Relaxed point defects in Zr7Sr2O16 (R-3)

Each is one defect in a periodic cell, named by the atoms that it adds and removes. Nearby atoms may have rearranged, and its site needn't be the most stable one. Unless it was free, the lattice is the bulk crystal's, which may come from another functional.

One interstitial He atom (HeO16Sr2Zr7), relaxed in r2SCAN with the lattice free:
26
Lattice="-3.2073 -5.5761 -0.0036 -6.4367 0.0128 0.0015 16.0753 9.2652 -8.9349" pbc="T T T"
Zr 6.427 3.705 -8.889
Sr 9.605 5.571 -8.887
Sr 12.865 7.447 -8.878
O 8.209 3.731 -7.758
O 11.932 5.243 -7.767
O 8.78 7.725 -7.751
O 3.217 1.86 -6.344
O 9.636 5.563 -6.297
Zr 5.247 1.63 -5.796
Zr 8.812 3.71 -5.807
Zr 5.222 5.784 -5.817
O 7.408 2.163 -5.237
O 4.601 3.639 -5.226
O 7.263 5.327 -5.235
O -0.855 -1.613 -3.633
O 1.821 0.078 -3.63
O -0.973 1.526 -3.627
Zr 1.194 -2.042 -3.062
Zr -2.397 -0.009 -3.046
Zr 1.189 2.073 -3.04
O -3.225 -1.861 -2.568
O 3.22 1.864 -2.532
He -4.453 -3.451 -1.249
O -2.292 -4.008 -1.083
O -5.559 -1.433 -1.131
O -1.808 -0.059 -1.089
